Relaxed point defects in In4Y2O9 (P63cm)

Each is one defect in a periodic cell, named by the atoms that it adds and removes. Nearby atoms may have rearranged, and its site needn't be the most stable one. Unless it was free, the lattice is the bulk crystal's, which may come from another functional.

O in place of one In atom (In23O55Y12, charge -3), loosely relaxed in r2SCAN:
90
Lattice="9.3802 5.4157 0 0 10.8313 0 0 0 12.1717" pbc="T T T"
In -0.001 -0.001 0.005
In 3.13 5.407 0
Y 6.232 3.612 0.432
Y 6.246 7.259 0.435
Y 3.094 9.035 0.426
Y 9.364 9.038 0.381
Y 9.347 12.623 0.359
Y 3.073 12.587 0.498
O 1.862 10.797 0.896
O 2.125 3.86 1.114
O 2.065 6.902 1.072
O 8.45 7.036 1.145
O 5.418 9.278 1.133
O 8.431 14.624 1.133
O 4.993 5.432 1.163
O 8.09 10.834 1.159
O 5.365 12.455 1.157
O 3.357 8.584 2.587
O 3.187 1.982 2.776
O 6.253 3.629 2.901
O 6.284 7.248 2.894
O 9.368 9.041 2.911
O 9.354 12.634 2.896
In 2.072 7.178 3.222
In 2.091 3.615 3.253
In 5.207 5.454 3.261
In 8.385 7.182 3.269
In 5.179 9.094 3.269
In 8.289 10.836 3.253
In 5.152 12.636 3.271
In 8.37 14.486 3.256
O 3.141 5.401 3.701
O 6.236 10.874 3.752
O 9.201 5.411 3.852
O 2.84 10.195 4.507
O 5.381 5.436 5.34
O 1.981 7.293 5.321
O 5.229 8.852 5.347
O 8.489 10.824 5.33
O 8.197 14.2 5.337
O 2.005 3.53 5.36
O 8.229 7.446 5.359
O 5.109 12.842 5.351
O 2.13 11.021 5.514
In 9.337 5.429 6.008
In 3.113 5.445 6.061
In 6.245 10.823 6.071
Y 3.118 9.064 6.36
Y 3.157 1.885 6.51
Y 6.261 3.62 6.473
Y 6.261 7.236 6.492
Y 9.374 9.028 6.485
Y 9.364 12.635 6.468
O 0.932 1.617 7.248
O 7.54 5.413 7.249
O 4.036 7.05 7.247
O 0.908 9.216 7.204
O 4.411 10.851 7.234
O 7.147 12.432 7.242
O 4.064 3.881 7.284
O 1.263 5.425 7.254
O 7.181 9.244 7.268
O 9.372 9.019 8.918
O 9.348 12.648 8.908
O 3.151 1.831 8.956
O 6.251 3.626 8.968
O 6.242 7.211 8.956
O 3.128 9.06 8.983
In 1.044 1.801 9.335
In 1.025 5.424 9.324
In 7.328 5.423 9.35
In 4.136 7.232 9.344
In 1.034 9.041 9.3
In 7.293 9.034 9.342
In 4.199 10.842 9.337
In 7.276 12.625 9.327
In 4.154 3.659 9.376
O 3.086 5.442 9.83
O 0.017 10.834 9.815
O 6.273 10.827 9.772
O 0.693 5.398 11.329
O 1.11 8.739 11.33
O 1.124 2.063 11.362
O 4.246 3.503 11.43
O 7.13 5.425 11.41
O 4.273 7.36 11.408
O 7.383 8.846 11.382
O 4.077 10.856 11.403
O 7.332 12.799 11.383
In 6.239 10.861 12.146

O in place of one In atom (In23O55Y12, charge -5), loosely relaxed in r2SCAN:
90
Lattice="9.3802 5.4157 0 0 10.8313 0 0 0 12.1717" pbc="T T T"
In 3.137 5.373 0.041
Y 9.332 8.9 0.141
In 6.231 10.861 0.118
Y 6.352 7.2 0.213
Y 0.028 7.195 0.405
Y 3.12 8.99 0.405
Y 3.108 12.603 0.436
Y 6.289 14.443 0.439
O 2.15 3.809 1.244
O 8.298 7.308 1.237
O 5.287 9.141 1.24
O 2.12 10.786 1.216
O 8.199 10.796 1.228
O 8.362 14.378 1.216
O 4.976 5.435 1.251
O 2.224 6.965 1.251
O 5.333 12.42 1.255
O 3.143 1.824 2.998
O 6.227 3.604 2.997
O 0.031 7.184 3.054
O 3.125 8.976 3.055
O 0.032 3.592 3.22
O 6.244 7.176 3.152
In 2.099 3.616 3.32
In 5.189 5.399 3.325
In 2.11 7.163 3.308
In 8.345 7.199 3.283
In 5.224 9.001 3.297
In 2.077 10.814 3.264
In 8.338 10.797 3.29
In 5.22 12.617 3.344
In 8.354 14.435 3.264
O 0.006 10.816 3.673
O 3.138 5.386 3.817
O 6.253 10.817 3.773
O 1.999 7.367 5.348
O 2.223 10.852 5.342
O 8.247 14.338 5.344
O 2.061 3.444 5.41
O 5.368 5.358 5.411
O 8.285 7.286 5.381
O 5.138 8.868 5.368
O 8.493 10.828 5.37
O 5.123 12.795 5.402
In 3.151 5.373 6.125
In 0.002 10.819 6.146
In 6.273 10.8 6.14
Y 0.018 3.599 6.491
Y 0.013 7.213 6.467
Y 6.252 7.194 6.514
Y 3.125 9.004 6.466
Y 3.123 12.625 6.575
Y 6.263 14.445 6.586
O 1.317 5.469 7.212
O 3.99 7.005 7.225
O 0.965 9.164 7.206
O 7.214 9.163 7.211
O 4.382 10.802 7.199
O 7.207 12.446 7.206
O 0.922 1.591 7.296
O 4.066 3.791 7.333
O 7.542 5.414 7.317
O 0.067 3.734 8.805
O 6.121 7.222 8.83
O 3.192 9.004 8.913
O 3.141 12.587 8.945
O 9.363 12.572 8.909
O 6.286 14.417 8.965
In 1.112 5.408 9.341
In 4.214 10.812 9.331
In 7.289 12.598 9.336
In 0.861 1.732 9.445
In 4.201 3.544 9.441
In 4.144 7.157 9.356
In 1.116 8.899 9.355
In 7.347 8.94 9.363
In 7.457 5.546 9.474
O 6.282 10.79 9.493
O 0.136 10.599 9.639
O 3.161 5.354 9.829
O 8.297 7.344 10.364
O 1.534 2.349 11.269
O 6.6 5.288 11.306
O 1.407 8.386 11.308
O 0.89 5.391 11.405
O 4.258 7.334 11.421
O 4.098 10.811 11.408
O 7.341 12.684 11.414
O 4.282 3.42 11.497
O 7.162 9.202 11.483

O in place of one In atom (In23O55Y12, charge +2, atomic moments summing to 0.8 μB), loosely relaxed in r2SCAN:
90
Lattice="9.3802 5.4157 0 0 10.8313 0 0 0 12.1717" pbc="T T T"
Y 3.16 1.835 0.446
Y 0.001 3.624 0.392
Y 6.252 3.62 0.442
Y 0.002 7.205 0.391
Y 6.254 7.209 0.443
Y 3.151 8.997 0.44
O 1.853 10.833 1.05
O 2.148 3.846 1.11
O 2.149 6.984 1.109
O 4.997 5.415 1.188
O 8.469 6.997 1.205
O 5.381 9.237 1.153
O 8.115 10.83 1.158
O 5.387 12.426 1.156
O 8.471 14.663 1.203
O 3.218 8.898 2.743
O 3.22 1.934 2.75
O 0.012 3.623 2.906
O 0.012 7.205 2.905
O 6.278 7.238 2.92
O 6.281 14.428 2.923
In 2.117 3.615 3.234
In 2.118 7.213 3.232
In 5.199 5.416 3.273
In 8.383 7.236 3.253
In 5.197 9.057 3.271
In 8.309 10.83 3.255
In 5.201 12.607 3.271
In 8.384 14.425 3.253
O 3.118 5.415 3.722
O 6.241 10.829 3.745
O 0.37 10.83 3.845
O 1.827 10.838 3.806
O 2.261 10.831 5.065
O 2.005 3.458 5.323
O 5.344 5.416 5.344
O 8.28 7.232 5.305
O 2.004 7.374 5.32
O 5.116 8.876 5.344
O 8.505 10.83 5.328
O 5.118 12.787 5.346
O 8.28 14.429 5.304
In 3.112 5.415 6.045
In 6.234 10.832 6.083
In 9.259 5.415 6.248
Y 3.164 1.912 6.53
Y 0.005 3.616 6.457
Y 6.225 3.622 6.488
Y 0.005 7.212 6.457
Y 6.225 7.207 6.489
Y 3.162 8.92 6.532
O 0.98 1.566 7.204
O 1.258 5.415 7.224
O 7.177 9.205 7.213
O 0.98 9.265 7.205
O 4.3 10.83 7.198
O 7.179 12.456 7.212
O 4.048 3.823 7.267
O 7.434 5.415 7.296
O 4.044 7.009 7.267
O 0 3.578 8.928
O 0.002 7.253 8.928
O 3.129 1.825 8.981
O 6.237 3.601 8.986
O 6.235 7.229 8.984
O 3.128 9.008 8.984
In 1.037 1.777 9.343
In 1.046 5.415 9.319
In 7.286 9.038 9.329
In 1.035 9.056 9.342
In 4.171 10.833 9.344
In 7.288 12.624 9.327
In 4.157 3.637 9.386
In 7.264 5.415 9.386
In 4.156 7.195 9.385
O 9.346 5.417 9.739
O 3.107 5.417 9.825
O 6.249 10.832 9.765
O 1.109 1.884 11.431
O 0.793 5.414 11.363
O 1.104 8.942 11.427
O 7.358 8.874 11.414
O 4.018 10.83 11.429
O 7.362 12.788 11.412
O 4.264 3.488 11.454
O 7.157 5.416 11.454
O 4.263 7.341 11.455
In 9.321 5.414 12.121
In 6.277 10.835 12.135
In 3.132 5.413 12.169

O in place of one In atom (In23O55Y12, charge -2, atomic moments summing to 0.9 μB), loosely relaxed in r2SCAN:
90
Lattice="9.3802 5.4157 0 0 10.8313 0 0 0 12.1717" pbc="T T T"
In 3.126 5.415 0
Y 6.245 7.234 0.43
Y 9.359 9.036 0.374
Y 9.352 12.626 0.366
Y 6.235 14.423 0.44
Y 3.083 9.058 0.452
Y 3.074 12.599 0.488
O 1.854 10.82 0.896
O 2.111 3.878 1.112
O 2.109 6.957 1.094
O 5.382 9.233 1.144
O 8.438 14.626 1.15
O 4.99 5.418 1.174
O 8.452 7.031 1.151
O 8.087 10.827 1.159
O 5.366 12.425 1.153
O 3.238 8.788 2.721
O 3.197 1.997 2.763
O 6.288 7.212 2.901
O 9.364 9.027 2.924
O 9.359 12.628 2.906
O 6.262 14.432 2.914
In 2.09 3.622 3.246
In 2.081 7.197 3.221
In 5.206 5.415 3.268
In 8.406 7.156 3.268
In 5.199 9.037 3.255
In 8.288 10.828 3.251
In 5.154 12.604 3.267
In 8.38 14.484 3.266
O 3.13 5.42 3.712
O 6.233 10.836 3.761
O 9.258 5.397 3.899
O 3.186 10.378 4.562
O 1.983 7.352 5.323
O 5.182 8.83 5.345
O 8.494 10.831 5.331
O 2.232 11.082 5.257
O 2.003 3.531 5.358
O 5.36 5.421 5.351
O 8.211 7.426 5.36
O 5.102 12.816 5.358
O 8.188 14.218 5.353
In 9.264 5.417 6.039
In 3.106 5.441 6.051
In 6.221 10.827 6.071
Y 3.138 8.986 6.443
Y 3.161 1.936 6.533
Y 6.245 3.605 6.485
Y 6.248 7.228 6.494
Y 9.359 9.031 6.462
Y 9.353 12.636 6.459
O 0.956 1.562 7.189
O 1.263 5.431 7.238
O 0.943 9.271 7.173
O 4.344 10.84 7.215
O 7.14 12.422 7.245
O 4.051 3.871 7.289
O 7.502 5.409 7.266
O 4.024 7.041 7.258
O 7.157 9.244 7.253
O 3.124 9.037 8.946
O 9.371 9.008 8.882
O 9.358 12.664 8.881
O 3.14 1.829 8.951
O 6.242 3.617 8.971
O 6.236 7.213 8.962
In 1.036 1.792 9.311
In 1.024 5.423 9.314
In 1.029 9.049 9.298
In 7.288 9.037 9.334
In 4.186 10.836 9.335
In 7.28 12.623 9.332
In 4.153 3.648 9.394
In 7.309 5.417 9.365
In 4.139 7.217 9.367
O 0.006 0.005 9.79
O 3.085 5.429 9.817
O 6.26 10.829 9.754
O 1.113 2.069 11.342
O 0.716 5.415 11.328
O 1.106 8.759 11.332
O 4.247 3.497 11.441
O 7.135 5.413 11.421
O 4.258 7.343 11.422
O 7.364 8.862 11.381
O 4.073 10.836 11.398
O 7.351 12.794 11.384
In 6.235 10.833 12.147
In 9.379 16.243 12.168

O in place of one In atom (In23O55Y12, charge -4, atomic moments summing to 0.9 μB), loosely relaxed in r2SCAN:
90
Lattice="9.3802 5.4157 0 0 10.8313 0 0 0 12.1717" pbc="T T T"
In 3.147 5.368 0.028
In 6.244 10.842 0.043
Y 0.008 3.458 0.282
Y 6.364 7.137 0.303
Y 0.027 7.205 0.41
Y 3.119 8.994 0.41
Y 3.126 12.596 0.44
Y 6.288 14.423 0.441
O 2.226 6.965 1.24
O 8.355 7.187 1.248
O 5.332 9.178 1.195
O 2.117 10.791 1.228
O 8.143 10.793 1.191
O 5.34 12.41 1.236
O 8.356 14.391 1.228
O 2.203 3.804 1.251
O 4.97 5.402 1.254
O 3.143 1.819 3.011
O 0.032 3.599 3.041
O 6.23 3.602 3.009
O 0.033 7.168 2.998
O 6.238 7.183 3.027
O 3.146 8.967 2.996
In 2.102 3.622 3.316
In 5.186 5.402 3.319
In 2.113 7.163 3.303
In 8.353 7.186 3.28
In 5.237 9.011 3.266
In 2.081 10.806 3.268
In 8.331 10.795 3.264
In 5.225 12.608 3.318
In 8.358 14.429 3.268
O 3.136 5.393 3.836
O 0.014 10.805 3.76
O 6.261 10.811 3.765
O 1.987 7.383 5.35
O 5.131 8.861 5.348
O 8.511 10.818 5.349
O 2.025 3.45 5.397
O 5.377 5.385 5.397
O 8.263 7.34 5.361
O 2.26 10.832 5.351
O 5.133 12.771 5.384
O 8.246 14.292 5.352
In 3.144 5.383 6.138
In 0.001 10.824 6.137
In 6.266 10.809 6.102
Y 0.013 3.606 6.504
Y 0.012 7.212 6.486
Y 6.247 7.204 6.51
Y 3.125 9.007 6.486
Y 3.121 12.62 6.545
Y 6.267 14.439 6.55
O 1.304 5.447 7.241
O 4.01 7.007 7.245
O 0.951 9.183 7.232
O 7.193 9.199 7.223
O 4.41 10.809 7.227
O 7.191 12.418 7.229
O 0.922 1.61 7.275
O 4.067 3.786 7.304
O 7.523 5.422 7.28
O 0.029 3.701 8.851
O 6.16 7.24 8.858
O 3.163 9.019 8.921
O 3.143 12.591 8.929
O 9.365 12.603 8.92
O 6.283 14.408 8.935
In 7.332 8.964 9.345
In 4.208 10.812 9.337
In 7.291 12.595 9.339
In 0.944 1.783 9.433
In 4.192 3.567 9.427
In 1.088 5.422 9.374
In 7.366 5.494 9.442
In 4.139 7.182 9.378
In 1.062 8.99 9.371
O 0.06 10.73 9.605
O 6.279 10.788 9.701
O 3.149 5.372 9.82
O 8.281 7.339 10.58
O 1.544 2.375 11.273
O 6.55 5.275 11.283
O 1.386 8.424 11.291
O 0.881 5.378 11.427
O 4.272 7.335 11.432
O 4.088 10.81 11.405
O 7.35 12.694 11.407
O 4.285 3.409 11.474
O 7.263 9.059 11.473

Y in place of one O atom (In24O53Y13, charge +1), loosely relaxed in r2SCAN:
90
Lattice="9.3802 5.4157 0 0 10.8313 0 0 0 12.1717" pbc="T T T"
In 3.137 5.428 0.046
Y 3.139 1.814 0.419
Y 0.002 3.626 0.418
Y 6.277 7.262 0.401
Y 3.155 9.063 0.403
Y 9.348 12.546 0.394
Y 6.194 14.367 0.393
O 8.563 6.964 0.863
O 1.745 10.895 0.877
O 5.065 5.41 1.123
O 2.158 7.087 1.12
O 5.343 9.249 1.108
O 2.198 3.802 1.192
O 8.11 10.784 1.165
O 5.284 12.417 1.166
O 8.226 14.244 1.45
Y 9.238 16.012 1.778
O 6.252 7.287 2.833
O 3.203 9.045 2.833
O 9.326 8.857 2.929
O 3.008 12.499 2.932
O 6.074 3.536 2.999
O 0.033 7.014 2.986
In 2.072 3.584 3.28
In 5.214 5.461 3.259
In 2.126 7.242 3.257
In 5.241 9.059 3.26
In 8.318 10.652 3.274
In 5.069 12.532 3.274
In 8.052 13.924 3.524
O 3.134 5.423 3.644
In 8.271 7.048 3.605
In 1.975 10.665 3.589
O 6.265 10.849 3.724
O 2.045 3.547 5.341
O 5.368 5.48 5.342
O 2.057 7.389 5.34
O 5.137 8.899 5.352
O 8.484 10.868 5.352
O 5.165 12.779 5.351
O 8.331 14.43 5.428
O 8.279 7.368 5.612
O 2.225 10.853 5.601
In 3.151 5.46 6.047
In 6.263 10.854 6.106
In 0.031 0.056 6.352
Y 3.199 1.862 6.495
Y 0.01 3.708 6.501
Y 6.224 3.65 6.517
Y 0.048 7.216 6.522
Y 6.224 7.262 6.556
Y 3.172 9.021 6.554
O 1.018 1.767 7.181
O 7.209 12.491 7.242
O 4.082 3.879 7.266
O 7.474 5.401 7.273
O 1.319 5.477 7.268
O 4.061 7.039 7.312
O 0.94 9.175 7.275
O 7.159 9.266 7.281
O 4.434 10.833 7.277
O 9.362 9.141 8.924
O 3.234 12.678 8.921
O 6.262 7.221 9.042
O 3.122 9.034 9.043
O 9.371 12.626 9.002
O 6.247 14.43 9.002
In 1.165 2.02 9.181
In 7.282 5.401 9.326
In 1.036 9.007 9.328
In 7.279 12.61 9.342
O 0.083 0.147 9.36
In 4.177 3.674 9.368
In 1.094 5.456 9.37
In 4.167 7.218 9.393
In 7.289 9.066 9.355
In 4.202 10.847 9.354
O 6.252 10.836 9.835
O 3.14 5.437 9.876
O 1.248 2.155 11.222
In 0.185 0.317 11.413
O 4.242 3.464 11.434
O 7.358 5.285 11.395
O 0.881 5.404 11.434
O 7.415 8.873 11.404
O 0.901 9.015 11.396
O 3.975 10.857 11.406
O 7.363 12.752 11.417
O 4.266 7.386 11.455
In 6.255 10.834 12.152

Y in place of one O atom (In24O53Y13, charge +3), loosely relaxed in r2SCAN:
90
Lattice="9.3802 5.4157 0 0 10.8313 0 0 0 12.1717" pbc="T T T"
In 3.089 5.415 0.034
Y 6.245 3.631 0.348
Y 6.245 7.198 0.349
Y 3.116 9.034 0.343
Y 3.116 12.626 0.344
Y 9.364 9.035 0.429
Y 9.364 12.626 0.428
O 1.827 10.829 0.968
O 8.45 7.012 1.109
O 5.301 9.177 1.108
O 5.302 12.48 1.109
O 8.449 14.645 1.107
O 2.21 3.734 1.217
O 4.956 5.414 1.156
O 2.21 7.096 1.219
O 8.064 10.83 1.196
O 6.331 3.708 2.881
O 6.333 7.124 2.882
O 9.338 9.001 2.94
O 9.338 12.656 2.941
O 3.088 9.258 3.029
In 1.436 10.828 2.999
O 3.086 12.404 3.026
In 5.32 8.882 3.119
In 5.321 12.779 3.12
In 5.111 5.416 3.24
In 8.429 7.084 3.22
In 8.429 14.573 3.221
In 2.08 3.546 3.286
In 2.08 7.284 3.286
In 8.277 10.828 3.262
O 3.042 5.415 3.724
O 6.115 10.831 3.72
Y 3.88 10.83 4.619
O 4.937 8.886 5.217
O 4.932 12.777 5.218
O 5.287 5.415 5.312
O 8.293 7.191 5.299
O 1.897 10.832 5.283
O 8.414 10.828 5.334
O 8.292 14.466 5.3
O 1.952 3.47 5.358
O 1.951 7.36 5.359
In 3.063 5.415 6.047
In 6.384 10.828 6.217
In 9.309 5.413 6.253
Y 6.193 3.651 6.45
Y 6.193 7.177 6.45
Y 9.334 9.02 6.468
Y 9.334 12.637 6.467
Y 2.986 2.01 6.687
Y 2.987 8.82 6.686
O 4.253 10.831 6.997
O 1.216 5.415 7.224
O 7.129 9.137 7.188
O 7.127 12.523 7.187
O 0.872 1.642 7.315
O 4.034 3.847 7.274
O 7.413 5.415 7.257
O 4.034 6.984 7.274
O 0.873 9.186 7.314
O 9.323 9.058 8.941
O 9.322 12.604 8.939
O 3.114 1.811 9.002
O 6.224 3.605 8.965
O 6.225 7.225 8.965
O 3.113 9.02 9.002
In 7.269 5.415 9.342
In 7.255 9.026 9.339
In 4.159 10.831 9.288
In 7.255 12.636 9.338
In 0.973 1.828 9.391
In 4.152 3.662 9.386
In 1.024 5.416 9.362
In 4.153 7.17 9.386
In 0.973 9.002 9.39
O 6.214 10.831 9.592
O 3.079 5.416 9.802
O 9.347 5.415 9.784
O 1.095 2.001 11.407
O 4.221 3.494 11.431
O 7.102 5.415 11.39
O 4.223 7.337 11.43
O 1.097 8.827 11.406
O 7.344 8.946 11.409
O 4.075 10.832 11.375
O 7.343 12.716 11.408
O 0.897 5.415 11.464
In 9.332 5.413 12.072
In 6.245 10.83 12.124

Y in place of one O atom (In24O53Y13, charge +5), loosely relaxed in r2SCAN:
90
Lattice="9.3802 5.4157 0 0 10.8313 0 0 0 12.1717" pbc="T T T"
Y 3.219 1.946 0.328
Y 0.002 3.588 0.427
Y 6.196 3.615 0.439
Y 6.283 7.204 0.464
O 2.174 7.273 1.071
O 5.277 9.181 1.08
O 8.156 10.894 1.084
O 8.372 14.63 1.117
O 2.218 3.831 1.189
O 4.947 5.442 1.22
O 8.443 6.993 1.151
O 5.317 12.455 1.191
Y 1.05 9.163 1.675
O 3.053 12.55 2.745
O 9.348 9.021 2.841
O 2.998 9.254 2.838
O 6.179 3.603 2.927
O 6.296 7.249 2.928
O 0.098 7.435 2.912
O 0.284 10.718 3.128
In 8.418 7.151 3.249
In 5.215 9.077 3.185
In 8.355 10.894 3.169
In 2.055 3.595 3.264
In 5.189 5.451 3.29
In 2.228 7.111 3.253
In 5.197 12.583 3.268
In 8.163 14.508 3.383
O 3.121 5.349 3.744
O 6.292 10.827 3.656
In 2.253 11 3.755
O 5.054 8.92 5.248
O 8.574 10.848 5.211
O 2.02 3.382 5.321
O 5.347 5.398 5.343
O 8.397 7.161 5.298
O 2.076 7.406 5.266
O 5.081 12.681 5.347
O 8.325 14.481 5.389
O 2.075 10.815 5.688
In 3.135 5.392 6.088
In 6.253 10.816 6.055
Y 0.04 7.222 6.275
In 9.358 5.406 6.397
Y 6.268 7.227 6.398
Y 0.012 3.62 6.453
Y 6.22 3.603 6.496
Y 3.153 8.969 6.505
Y 3.116 1.831 6.645
O 7.213 9.217 7.148
O 7.429 5.406 7.245
O 1.225 5.509 7.225
O 4.052 7.046 7.213
O 7.317 12.434 7.212
O 4.04 3.816 7.257
O 4.376 10.761 7.296
O 0.905 1.676 7.356
O 0.958 9.055 7.398
O 6.268 7.26 8.876
O 6.222 14.402 8.928
O 0.001 3.653 9.001
O 3.123 1.82 9.063
In 1.081 5.426 9.307
In 7.196 5.416 9.293
In 4.213 7.101 9.26
In 7.292 9.042 9.314
In 7.266 12.608 9.288
In 1.023 1.852 9.418
In 4.162 3.639 9.354
In 1.045 9.1 9.448
In 4.22 10.864 9.352
O 3.162 8.97 9.535
O 9.291 5.443 9.702
O 0.03 7.275 9.707
O 3.114 5.4 9.768
O 6.269 10.81 9.789
O 4.425 7.119 11.339
O 4.25 3.526 11.433
O 0.984 5.285 11.428
O 7.02 5.409 11.359
O 7.393 8.862 11.418
O 4.037 10.953 11.449
O 7.178 12.785 11.381
O 1.133 1.798 11.522
O 1.194 9.387 11.694
In 9.06 5.597 11.882
Y 3.477 8.893 11.959
Y 9.214 12.438 12.081
In 3.142 5.398 12.164
In 6.24 10.852 12.156

Y in place of one O atom (In24O53Y13, charge -1), loosely relaxed in r2SCAN:
90
Lattice="9.3802 5.4157 0 0 10.8313 0 0 0 12.1717" pbc="T T T"
In 3.117 5.443 0.035
In 6.294 11.014 0.021
Y 6.405 7.123 0.324
Y 3.356 9.015 0.341
Y 0.092 3.563 0.434
Y 3.23 12.64 0.411
Y 6.266 3.656 0.45
Y 0.06 7.22 0.506
O 5.596 9.188 0.824
O 2.023 10.838 0.985
O 4.928 5.383 1.118
O 8.147 10.781 1.064
O 2.324 3.767 1.186
O 8.696 6.963 1.232
O 2.239 7.124 1.201
O 5.385 12.524 1.237
O 8.753 14.742 1.403
O 6.437 6.87 2.661
In 1.236 10.014 2.661
O 0.16 3.61 2.908
O 6.271 3.795 2.886
O 3.87 8.818 2.865
In 5.986 8.949 2.924
O 9.27 12.474 2.96
O 3.214 12.558 3.067
In 5.055 5.52 3.248
In 2.18 3.583 3.294
In 8.4 7.269 3.336
In 2.105 7.403 3.315
In 8.206 10.672 3.274
In 5.266 12.932 3.336
In 8.25 14.308 3.454
O 3.017 5.497 3.743
O 6.068 11.107 3.803
O 9.161 5.431 4.008
Y 3.783 10.592 4.166
O 5.295 5.451 5.337
O 1.977 3.53 5.395
O 1.967 7.411 5.433
O 8.169 7.474 5.419
O 8.413 10.853 5.404
O 4.912 12.681 5.51
O 8.056 14.148 5.451
O 4.901 9.287 5.659
O 2.42 10.828 5.742
In 3.085 5.459 6.083
In 9.294 5.483 6.169
In 6.324 10.88 6.187
Y 6.203 7.297 6.514
Y 9.319 9.086 6.527
Y 9.297 12.624 6.55
Y 2.96 1.996 6.637
Y 6.162 3.643 6.589
Y 2.941 8.9 6.766
O 7.429 5.455 7.25
O 0.8 1.66 7.289
O 4.025 3.907 7.318
O 1.261 5.479 7.278
O 4.053 7.004 7.285
O 7.163 9.232 7.332
O 0.742 9.25 7.315
O 7.11 12.457 7.374
O 3.083 1.857 8.949
O 0.05 3.687 8.94
O 6.271 3.645 9.004
O 6.233 7.207 8.971
O 9.365 12.634 9.02
O 3.046 8.957 9.069
In 4.372 10.839 9.217
In 1.02 1.867 9.39
In 4.169 3.611 9.403
In 1.088 5.448 9.393
In 7.317 5.451 9.367
In 4.164 7.174 9.381
In 0.974 9.047 9.427
In 7.347 8.998 9.407
In 7.3 12.661 9.464
O 0.002 0.058 9.795
O 3.144 5.393 9.861
O 6.562 10.799 10.068
O 7.798 8.331 11.266
O 4.13 10.896 11.341
O 1.276 1.98 11.415
O 4.384 3.409 11.423
O 7.238 5.303 11.449
O 4.326 7.306 11.427
O 0.957 5.446 11.478
O 1.129 8.907 11.469
O 7.479 12.955 11.516
In 0.076 0.056 12.065

Y in place of one O atom (In24O53Y13, charge -3), loosely relaxed in r2SCAN:
90
Lattice="9.3802 5.4157 0 0 10.8313 0 0 0 12.1717" pbc="T T T"
In 3.135 5.449 0.036
In 6.258 10.638 0.032
Y 3.298 12.7 0.286
Y 6.372 3.734 0.364
Y 3.167 9.089 0.412
Y 0.084 3.655 0.483
Y 6.32 7.203 0.471
Y 0.085 7.292 0.486
O 1.923 10.97 0.823
O 5.558 12.5 0.785
O 8.13 10.916 1.022
O 4.951 5.468 1.121
O 2.297 3.743 1.208
O 8.64 7.035 1.157
O 2.307 7.114 1.18
O 5.3 9.121 1.237
O 8.596 14.717 1.269
O 6.308 3.852 2.769
O 6.554 6.941 2.794
In 1.565 11.344 2.828
O 9.312 9.235 2.906
O 3.788 12.547 2.904
In 5.93 12.599 2.884
O 0.217 7.214 2.951
O 2.759 9.566 2.991
In 2.08 3.341 3.304
In 5.057 5.427 3.26
In 2.327 7.325 3.316
In 8.506 7.289 3.336
In 5.085 8.368 3.29
In 8.157 10.964 3.258
In 8.357 14.333 3.349
O 2.984 5.228 3.785
O 6.136 10.136 3.823
O 9.227 16.121 3.999
Y 4.042 10.84 4.352
O 1.953 3.364 5.446
O 5.332 5.37 5.36
O 1.96 7.323 5.432
O 8.155 7.435 5.396
O 8.444 10.814 5.4
O 8.115 14.132 5.419
O 4.985 12.383 5.689
O 4.867 9.179 5.828
O 2.433 10.822 5.753
In 3.084 5.367 6.043
In 9.279 5.403 6.143
In 6.41 10.756 6.212
Y 6.173 7.215 6.544
Y 9.334 9.019 6.523
Y 9.321 12.58 6.521
Y 6.193 14.365 6.508
Y 2.962 1.914 6.731
Y 2.908 8.826 6.722
O 7.431 5.407 7.248
O 0.775 1.59 7.338
O 4.041 3.828 7.265
O 1.273 5.355 7.272
O 4.042 6.911 7.31
O 0.72 9.224 7.321
O 7.193 9.164 7.353
O 7.181 12.399 7.371
O 6.236 3.638 8.934
O 0.061 7.163 8.938
O 3.086 1.867 9.033
O 6.264 7.219 8.981
O 3.001 8.933 8.995
O 9.359 9.065 9.003
In 4.377 10.801 9.224
In 7.308 5.412 9.348
In 1.004 1.834 9.41
In 4.163 3.661 9.362
In 1.093 5.399 9.391
In 4.171 7.227 9.402
In 0.955 9.006 9.432
In 7.292 9.041 9.444
In 7.358 12.699 9.43
O 3.146 5.438 9.83
O 9.373 5.439 9.859
O 6.58 10.905 10.079
O 4.118 10.772 11.333
O 7.796 13.39 11.275
O 1.237 2.173 11.381
O 4.344 3.566 11.403
O 7.161 5.517 11.409
O 4.329 7.425 11.427
O 0.972 5.463 11.474
O 7.449 8.764 11.484
O 1.204 8.884 11.452
In 9.373 5.416 12.115
